Relaxed surfaces of Pb2Te3 (C2/c)

Miller indices refer to the conventional cell with roughly a = 11.2 Å, b = 6.8 Å, c = 9.8 Å, beta = 107.9°. A slab's termination, or an adsorbate's site, needn't be the most stable one. Unless it was free, the lattice is the bulk crystal's, which may come from another functional.

A (111) slab (12 Pb and 18 Te atoms), relaxed in r2SCAN+rVV10 with the first 12 atoms held:
30
Lattice="6.4333 0 0 1.2244 11.7202 0 0 0 27.9543" pbc="T T F"
Te 4.101 5.371 11.719
Te 6.428 6.925 11.726
Te 1.361 2.84 12.182
Te 5.918 11.67 13.08
Pb 1.475 0.087 13.683
Pb 5.105 3.034 13.785
Pb 1.684 5.546 14.169
Pb 5.314 8.493 14.272
Te 2.096 8.631 14.875
Te 5.428 5.741 15.773
Te 0.361 1.656 16.228
Te 2.688 3.21 16.235
Te 4.793 6.442 7.259
Te 6.785 8.393 7.384
Te 2.477 3.824 7.996
Pb 5.255 4.1 9.135
Pb 2.368 6.705 9.163
Pb 1.613 1.109 9.718
Pb 6.046 9.588 10.12
Te 4.608 1.07 10.489
Te 2.597 9.794 11.066
Te 5.416 10.507 16.888
Te 2.181 7.511 17.466
Pb 1.967 10.713 17.834
Pb 5.176 7.472 18.236
Pb 4.421 1.876 18.791
Pb 1.534 4.481 18.819
Te 4.313 4.756 19.958
Te 6.437 0.188 20.57
Te 1.996 2.138 20.695

A (110) slab (24 Pb and 36 Te atoms), relaxed in r2SCAN+rVV10 with the first 28 atoms held:
60
Lattice="9.5259 0 0 3.3976 12.4099 0 0 0 31.6757" pbc="T T F"
Te 1.197 3.74 12.206
Te 2.895 9.945 12.206
Te 8.329 0.138 12.962
Te 10.028 6.343 12.962
Pb 4.014 4.124 13.653
Pb 5.713 10.329 13.653
Te 3.566 0.913 14.111
Te 5.265 7.118 14.111
Te 7.144 3.303 14.607
Te 8.843 9.508 14.607
Pb 0.749 2.111 15.01
Pb 2.448 8.316 15.01
Pb 8.777 5.644 15.909
Pb 10.476 11.849 15.909
Te 2.381 4.452 16.312
Te 4.08 10.657 16.312
Te 4.261 0.637 16.808
Te 5.96 6.842 16.808
Pb 5.512 3.631 17.266
Pb 7.211 9.836 17.266
Te 9.024 1.412 17.957
Te 10.723 7.617 17.957
Te 8.329 4.015 18.714
Te 10.028 10.22 18.714
Pb 2.315 1.796 19.405
Pb 4.014 8.001 19.405
Te 3.566 4.79 19.863
Te 5.265 10.995 19.863
Te 2.81 8.741 7.202
Pb 4.295 0.651 7.967
Pb 5.069 6.949 8
Te 5.588 3.372 8.425
Te 6.738 9.475 8.582
Te 9.147 5.591 8.787
Te 10.284 11.852 8.939
Pb 3.987 10.705 9.256
Pb 2.397 4.275 9.485
Pb 10.682 8.071 9.747
Pb 8.588 1.729 10.2
Te 2.569 0.843 10.44
Te 3.882 6.69 10.772
Te 6.05 3.068 11.145
Te 7.648 9.23 11.19
Pb 7.459 6.056 11.28
Pb 8.818 12.183 11.602
Te 7.021 6.96 20.418
Te 5.37 1.075 20.538
Pb 10.119 5.832 20.81
Pb 11.911 12.239 20.796
Pb 6.851 3.92 21.568
Pb 8.9 9.331 21.849
Te 0.814 2.051 22.062
Te 2.585 8.03 22.26
Te 6.128 10.655 22.502
Te 3.993 4.602 22.627
Pb 3.667 1.395 22.993
Pb 5.762 7.523 23.122
Te 11.472 10.494 23.318
Te 9.12 4.995 23.632
Te 8.542 7.591 24.459

A (22-1) slab (16 Pb and 24 Te atoms), relaxed in r2SCAN+rVV10 with the first 12 atoms held:
40
Lattice="6.4333 0 0 -2.3375 18.2802 0 0 0 26.6907" pbc="T T F"
Te 0.361 9.453 11.246
Pb -1.15 18.131 11.474
Pb 4.378 11.384 12.764
Te 5.204 1.782 12.992
Te -1.562 15.534 13.282
Te 4.055 8.093 13.43
Pb 4.09 4.721 13.543
Pb 1.653 16.073 13.586
Te 1.688 12.702 13.699
Te 0.871 5.26 13.847
Te 2.876 0.732 14.137
Pb 1.365 9.41 14.365
Te 2.357 0.808 7.341
Te 1.628 7.096 7.803
Te 4.632 4.307 7.985
Pb 1.45 3.796 8.071
Pb -0.972 8.301 8.613
Te -2.184 17.925 8.555
Pb 4.3 1.586 9.629
Te 2.772 10.401 10.216
Te 4.898 5.832 10.272
Pb 1.825 6.518 10.733
Pb 1.689 13.429 10.736
Te 1.524 16.705 10.664
Te -1.639 13.964 11.009
Te 1.575 3.207 11.068
Pb 0.364 2.727 15.529
Te 0.903 6.825 16.169
Te -1.15 11.255 16.192
Pb 3.808 14.146 16.215
Pb 3.975 7.358 16.386
Te 4.154 3.942 16.531
Te 3.94 17.634 16.492
Te 0.623 14.852 16.763
Pb 3.642 0.776 17.079
Te 2.861 10.268 17.11
Pb 0.166 12.6 18.665
Te 0.714 16.39 19.05
Te 3.848 13.78 19.281
Pb 4.091 16.759 19.391
